Relaxed structures from a DFT study of atomic Cl adsorbed on bare RuAl(110)

They can include metastable forms and reference structures, such as a clean host or a free molecule. Learned potentials proposed many of the starting structures, and made any amorphous part.

A slab (Al32ClRu32), relaxed in rev-vdW-DF2 with the first 32 atoms held:
65
Lattice="11.9714 0 0 -5.9857 8.465 0 0 0 23.1242" pbc="T T F"
Al 1.496 0 5.027
Al 4.489 0 5.027
Al 7.482 0 5.027
Al 10.475 0 5.027
Ru 0 2.116 5.027
Ru 2.993 2.116 5.027
Ru 5.986 2.116 5.027
Ru 8.978 2.116 5.027
Al -1.496 4.233 5.027
Al 1.496 4.233 5.027
Al 4.489 4.233 5.027
Al 7.482 4.233 5.027
Ru -2.993 6.349 5.027
Ru 0 6.349 5.027
Ru 2.993 6.349 5.027
Ru 5.986 6.349 5.027
Ru 0 0 7.143
Ru 2.993 0 7.143
Ru 5.986 0 7.143
Ru 8.978 0 7.143
Al -1.496 2.116 7.143
Al 1.496 2.116 7.143
Al 4.489 2.116 7.143
Al 7.482 2.116 7.143
Ru -2.993 4.233 7.143
Ru 0 4.233 7.143
Ru 2.993 4.233 7.143
Ru 5.986 4.233 7.143
Al -4.489 6.349 7.143
Al -1.496 6.349 7.143
Al 1.496 6.349 7.143
Al 4.489 6.349 7.143
Al 4.504 -0.001 9.236
Ru 0.003 2.108 9.239
Ru 2.989 2.111 9.239
Ru 5.981 2.114 9.235
Ru 8.984 2.114 9.236
Al -1.497 4.233 9.223
Al 1.494 4.225 9.227
Al 4.49 4.233 9.221
Al 7.484 4.234 9.227
Ru -2.991 6.351 9.245
Ru 2.987 6.351 9.25
Ru 5.985 6.351 9.245
Al -4.489 8.461 9.233
Al 4.474 8.463 9.236
Al 7.483 0.01 9.276
Ru 0.006 6.351 9.251
Al 7.48 2.176 11.325
Ru -2.98 4.247 11.322
Ru -0.014 4.186 11.321
Ru 3.007 4.189 11.317
Ru 5.973 4.251 11.316
Ru -2.969 8.461 11.317
Ru 5.962 8.464 11.317
Ru 6.003 0.028 11.407
Ru 8.961 0.026 11.406
Al 1.498 2.08 11.376
Al 4.517 2.1 11.368
Al 10.447 2.099 11.368
Al 1.496 6.24 11.359
Al -1.478 6.342 11.371
Al 4.471 6.344 11.371
Al -4.489 6.368 11.392
Cl 1.492 7.755 13.279

A slab (Al32ClRu32), relaxed in vdW-DF2 with the first 32 atoms held:
65
Lattice="12.2309 0 0 -6.1155 8.6486 0 0 0 23.6256" pbc="T T F"
Al 1.528 0 5.136
Al 4.586 0 5.136
Al 7.644 0 5.136
Al 10.702 0 5.136
Ru 0 2.162 5.136
Ru 3.058 2.162 5.136
Ru 6.116 2.162 5.136
Ru 9.173 2.162 5.136
Al -1.529 4.324 5.136
Al 1.529 4.324 5.136
Al 4.586 4.324 5.136
Al 7.644 4.324 5.136
Ru -3.058 6.487 5.136
Ru 0 6.487 5.136
Ru 3.058 6.487 5.136
Ru 6.116 6.487 5.136
Ru 0 0 7.298
Ru 3.058 0 7.298
Ru 6.116 0 7.298
Ru 9.173 0 7.298
Al -1.528 2.162 7.298
Al 1.529 2.162 7.298
Al 4.586 2.162 7.298
Al 7.644 2.162 7.298
Ru -3.058 4.324 7.298
Ru 0 4.324 7.298
Ru 3.058 4.324 7.298
Ru 6.116 4.324 7.298
Al -4.586 6.487 7.298
Al -1.528 6.487 7.298
Al 1.529 6.487 7.298
Al 4.586 6.487 7.298
Al 4.603 0.005 9.442
Al 10.685 0.004 9.442
Ru 0.004 2.156 9.434
Ru 3.054 2.158 9.434
Ru 6.112 2.164 9.431
Ru 9.178 2.163 9.431
Al -1.531 4.33 9.414
Al 1.528 4.317 9.428
Al 4.589 4.33 9.412
Al 7.646 4.329 9.429
Ru -3.058 6.493 9.438
Ru 6.117 6.492 9.437
Al -4.586 8.647 9.429
Al 7.645 0.016 9.463
Ru 0.011 6.493 9.462
Ru 3.048 6.492 9.46
Ru 6.15 0.051 11.634
Ru 9.139 0.053 11.63
Al 1.533 2.142 11.618
Al 4.621 2.119 11.604
Al 10.669 2.121 11.607
Al 7.64 2.251 11.566
Ru -3.029 4.346 11.572
Ru -0.039 4.26 11.564
Ru 3.101 4.263 11.562
Ru 6.085 4.351 11.566
Al 1.531 6.312 11.62
Al -4.587 6.488 11.632
Al -1.515 6.5 11.6
Al 4.572 6.508 11.601
Ru -3.059 8.641 11.57
Ru 6.116 8.646 11.569
Cl 1.52 7.669 13.615

A slab (Al32ClRu32), relaxed in RPBE with the first 32 atoms held:
65
Lattice="12.0857 0 0 -6.0428 8.5458 0 0 0 23.345" pbc="T T F"
Al 1.51 0 5.075
Al 4.532 0 5.075
Al 7.554 0 5.075
Al 10.575 0 5.075
Ru 0 2.137 5.075
Ru 3.022 2.137 5.075
Ru 6.043 2.137 5.075
Ru 9.064 2.137 5.075
Al -1.51 4.273 5.075
Al 1.51 4.273 5.075
Al 4.532 4.273 5.075
Al 7.554 4.273 5.075
Ru -3.022 6.41 5.075
Ru 0 6.41 5.075
Ru 3.022 6.41 5.075
Ru 6.043 6.41 5.075
Ru 0 0 7.212
Ru 3.022 0 7.212
Ru 6.043 0 7.212
Ru 9.064 0 7.212
Al -1.51 2.137 7.212
Al 1.51 2.137 7.212
Al 4.532 2.137 7.212
Al 7.554 2.137 7.212
Ru -3.022 4.273 7.212
Ru 0 4.273 7.212
Ru 3.022 4.273 7.212
Ru 6.043 4.273 7.212
Al -4.532 6.41 7.212
Al -1.51 6.41 7.212
Al 1.51 6.41 7.212
Al 4.532 6.41 7.212
Al 4.547 0.001 9.332
Al 10.56 0 9.332
Ru 0.002 2.131 9.322
Ru 3.019 2.133 9.321
Ru 6.04 2.136 9.318
Ru 9.069 2.135 9.319
Al -1.512 4.275 9.317
Al 1.509 4.267 9.322
Al 4.533 4.275 9.315
Al 7.556 4.277 9.322
Ru -3.02 6.413 9.326
Ru 0.006 6.412 9.334
Ru 3.015 6.412 9.333
Ru 6.042 6.413 9.326
Al -4.532 8.544 9.326
Al 7.554 0.011 9.37
Ru 12.067 0 11.434
Al 4.558 2.119 11.448
Al 10.548 2.118 11.449
Al 7.552 2.194 11.412
Ru -0.014 4.232 11.436
Ru 3.036 4.235 11.434
Ru -3.008 4.287 11.439
Ru 6.029 4.291 11.433
Ru -3.003 8.543 11.433
Ru 6.063 0.027 11.523
Ru 9.045 0.025 11.522
Al 1.513 2.106 11.456
Al 1.511 6.312 11.45
Al -4.532 6.427 11.471
Al -1.496 6.407 11.452
Al 4.518 6.41 11.452
Cl 1.506 7.808 13.43
